Relaxed crystal structures

BaSi2O4(OH)2·2H2O (P21/c), relaxed in r2SCAN:
{"group": "P2_1/c", "cell": {"a": 7.859, "b": 10.576, "c": 8.447, "beta": 94.84}, "sites": [["Ba", "4e", 0.2042, 0.1489, 0.1237], ["H", "4e", 0.0036, 0.6112, 0.0462], ["H", "4e", 0.0677, 0.6384, 0.726], ["H", "4e", 0.1141, 0.083, 0.8024], ["H", "4e", 0.1683, 0.0379, 0.4947], ["H", "4e", 0.1821, 0.6707, 0.2365], ["H", "4e", 0.4152, 0.5673, 0.1591], ["Si", "4e", 0.2991, 0.7451, 0.9682], ["Si", "4e", 0.4905, 0.1164, 0.7736], ["O", "4e", 0.0053, 0.5698, 0.6709], ["O", "4e", 0.1212, 0.1194, 0.4575], ["O", "4e", 0.1441, 0.71, 0.3372], ["O", "4e", 0.2343, 0.6286, 0.0684], ["O", "4e", 0.306, 0.1506, 0.8213], ["O", "4e", 0.3564, 0.634, 0.5825], ["O", "4e", 0.466, 0.7106, 0.8731], ["O", "4e", 0.4825, 0.0302, 0.2807]]}

Ba4Ti3Si3O16 (Cm), relaxed in r2SCAN:
{"group": "Cm", "cell": {"a": 12.321, "b": 12.187, "c": 5.244, "beta": 90.82}, "sites": [["Ba", "2a", 0.33, 0, 0], ["Ba", "2a", 0.669, 0, -0.0107], ["Ba", "4b", -0.0144, 0.1749, -0.0069], ["Ti", "4b", 0.2525, 0.2552, 0.4525], ["Ti", "2a", 0.1288, 0, 0.4759], ["Si", "2a", 0.8659, 0, 0.462], ["Si", "4b", 0.4999, 0.1283, 0.4827], ["O", "2a", 0.989, 0, 0.3419], ["O", "2a", 0.4955, 0, 0.3678], ["O", "2a", 0.1254, 0, 0.8089], ["O", "2a", 0.8682, 0, 0.7655], ["O", "4b", 0.499, 0.1253, 0.7871], ["O", "4b", 0.1941, 0.1166, 0.3348], ["O", "4b", 0.8102, 0.1066, 0.327], ["O", "4b", 0.3959, 0.19, 0.3527], ["O", "4b", 0.6078, 0.1822, 0.3602], ["O", "4b", 0.2609, 0.2571, 0.7748]]}

Ba2Ti2SiO8 (Pc), relaxed in r2SCAN:
{"group": "Pc", "cell": {"a": 5.233, "b": 8.895, "c": 8.754, "beta": 91.46}, "sites": [["Ba", "2a", 0, 0.1169, 0.815], ["Ba", "2a", 1.0063, 0.4275, 0.1854], ["Ti", "2a", 0.4745, 0.7343, 0.0323], ["Ti", "2a", 0.5024, 0.8816, 0.652], ["Si", "2a", 0.48, 0.6146, 0.3927], ["O", "2a", 0.365, 0.7463, 0.5067], ["O", "2a", 0.8356, 0.877, 0.6421], ["O", "2a", 0.7851, 0.6148, 0.3957], ["O", "2a", 0.3894, 0.8209, 0.8341], ["O", "2a", 0.3862, 0.0713, 0.6225], ["O", "2a", 0.3503, 0.4584, 0.4478], ["O", "2a", 0.3463, 0.6531, 0.2272], ["O", "2a", 0.7975, 0.7209, 0.0551]]}

Ba2Ti2SiO8 (Pc), relaxed in PBE0:
{"group": "Pc", "cell": {"a": 5.284, "b": 8.866, "c": 8.744, "beta": 91.79}, "sites": [["Ba", "2a", 0, 0.1187, 0.815], ["Ba", "2a", 0.0056, 0.429, 0.1848], ["Ti", "2a", 0.4716, 0.7352, 0.0353], ["Ti", "2a", 0.5011, 0.8815, 0.6551], ["Si", "2a", 0.4765, 0.6142, 0.3951], ["O", "2a", 0.3642, 0.746, 0.5097], ["O", "2a", 0.829, 0.8776, 0.6465], ["O", "2a", 0.7785, 0.6139, 0.3976], ["O", "2a", 0.3917, 0.8208, 0.8365], ["O", "2a", 0.3826, 0.0703, 0.6244], ["O", "2a", 0.348, 0.4579, 0.4502], ["O", "2a", 0.3422, 0.6535, 0.2296], ["O", "2a", 0.7884, 0.7216, 0.0609]]}

BaTiSi2O7 (P4bm), relaxed in r2SCAN:
{"group": "P4bm", "cell": {"a": 8.769, "c": 8.007}, "sites": [["Ba", "4c", 0.3164, 0.8164, 0], ["Ti", "2a", 0, 0, 0.2745], ["Ti", "2a", 0, 0, 0.775], ["Si", "4c", 0.1252, 0.6252, 0.2978], ["Si", "4c", 0.1249, 0.6249, 0.6956], ["O", "2b", 0, 0.5, 0.2236], ["O", "2b", 0, 0.5, 0.7695], ["O", "4c", 0.1188, 0.6188, 0.4966], ["O", "8d", 0.2865, 0.5744, 0.2208], ["O", "8d", 0.2854, 0.5751, 0.7731], ["O", "2a", 0, 0, 0.4861], ["O", "2a", 0, 0, -0.0114]]}

Ba2Ti2SiO8 (Cm), relaxed in r2SCAN:
{"group": "Cm", "cell": {"a": 12.439, "b": 12.287, "c": 5.321, "beta": 91.55}, "sites": [["Ba", "2a", 0.33, 0, 0], ["Ba", "2a", 0.6635, 0, -0.0084], ["Ba", "4b", 0.9844, 0.1781, -0.0008], ["Ti", "4b", 0.252, 0.2494, 0.4474], ["Ti", "2a", 0.1323, 0, 0.4681], ["Ti", "2a", 0.8638, 0, 0.4616], ["Si", "4b", 0.501, 0.1281, 0.4848], ["O", "2a", -0.0032, 0, 0.3227], ["O", "2a", 0.5028, 0, 0.3721], ["O", "2a", 0.128, 0, 0.7964], ["O", "2a", 0.8657, 0, 0.7912], ["O", "4b", 0.5, 0.1249, 0.7855], ["O", "4b", 0.1954, 0.1148, 0.3221], ["O", "4b", 0.8043, 0.1166, 0.306], ["O", "4b", 0.3958, 0.185, 0.351], ["O", "4b", 0.6057, 0.1872, 0.3695], ["O", "4b", 0.2662, 0.2511, 0.765]]}

Ba2Ti2SiO8 (Pna21), relaxed in r2SCAN:
{"group": "Pna2_1", "cell": {"a": 8.798, "b": 8.697, "c": 10.56}, "sites": [["Ba", "4a", 0.8176, 0.3273, 0], ["Ba", "4a", 0.1545, 0.6816, 0.0218], ["Ti", "4a", -0.0132, 0.9902, 0.2409], ["Ti", "4a", 0.6215, 0.137, 0.2465], ["Si", "4a", 0.362, 0.8718, 0.2577], ["O", "4a", 0.4667, 1.0061, 0.1883], ["O", "4a", 0.6307, 0.1382, 0.412], ["O", "4a", 0.3866, 0.876, 0.4076], ["O", "4a", 0.7935, 0.0709, 0.1704], ["O", "4a", 0.5793, 0.3205, 0.1764], ["O", "4a", 0.4118, 0.7119, 0.188], ["O", "4a", 0.1874, 0.897, 0.2143], ["O", "4a", -0.0388, 1.0057, 0.3995]]}

Ba4Ti3Si3O16 (Cmc21), relaxed in r2SCAN:
{"group": "Cmc2_1", "cell": {"a": 12.195, "b": 12.269, "c": 10.515}, "sites": [["Ba", "4a", 0, 0.3262, -0.0163], ["Ba", "4a", 0, 0.6658, 0], ["Ba", "8b", 0.1757, 0.9921, 0.994], ["Ti", "8b", 0.2543, 0.2454, 0.2209], ["Ti", "4a", 0, 0.13, 0.2275], ["Si", "4a", 0, 0.8669, 0.2333], ["Si", "8b", 0.128, 0.4949, 0.2362], ["O", "4a", 0, 0.9885, 0.1664], ["O", "4a", 0, 0.4865, 0.1791], ["O", "4a", 0, 0.1337, 0.3936], ["O", "4a", 0, 0.876, 0.3844], ["O", "8b", 0.1252, 0.4991, 0.3879], ["O", "8b", 0.118, 0.1888, 0.1506], ["O", "8b", 0.1057, 0.8067, 0.1707], ["O", "8b", 0.1919, 0.3909, 0.1767], ["O", "8b", 0.1798, 0.6027, 0.1684], ["O", "8b", 0.2492, 0.236, 0.3812]]}

Ba4Ti3Si3O16 (Pc), relaxed in r2SCAN:
{"group": "Pc", "cell": {"a": 5.228, "b": 17.471, "c": 8.6, "beta": 90.41}, "sites": [["Ba", "2a", 0, 0.5624, 0.82], ["Ba", "2a", 0.0206, 0.2834, 0.7065], ["Ba", "2a", 0.0133, 0.0374, 0.8616], ["Ba", "2a", -0.0024, 0.7958, 0.7078], ["Ti", "2a", 0.492, 0.362, 0.0387], ["Ti", "2a", 0.5108, 0.4419, 0.6604], ["Ti", "2a", 0.4651, 0.8798, 0.0357], ["Si", "2a", 0.4857, 0.3021, 0.4062], ["Si", "2a", 0.4908, 0.9383, 0.6627], ["Si", "2a", 0.5, 0.8163, 0.4019], ["O", "2a", 0.3698, 0.3739, 0.5112], ["O", "2a", 0.8445, 0.4375, 0.6499], ["O", "2a", 0.7911, 0.3022, 0.4121], ["O", "2a", 0.3926, 0.4117, 0.8457], ["O", "2a", 0.4126, 0.5409, 0.6423], ["O", "2a", 0.3538, 0.2247, 0.474], ["O", "2a", 0.3643, 0.3148, 0.2326], ["O", "2a", 0.8166, 0.3552, 0.0545], ["O", "2a", 0.3824, 0.8716, 0.5412], ["O", "2a", 0.7952, 0.9399, 0.6629], ["O", "2a", 0.8046, 0.8185, 0.4021], ["O", "2a", 0.3594, 0.9139, 0.8264], ["O", "2a", 0.3551, 0.0169, 0.6041], ["O", "2a", 0.3799, 0.7324, 0.4351], ["O", "2a", 0.3606, 0.8481, 0.2454], ["O", "2a", 0.7873, 0.8797, 0.0338]]}
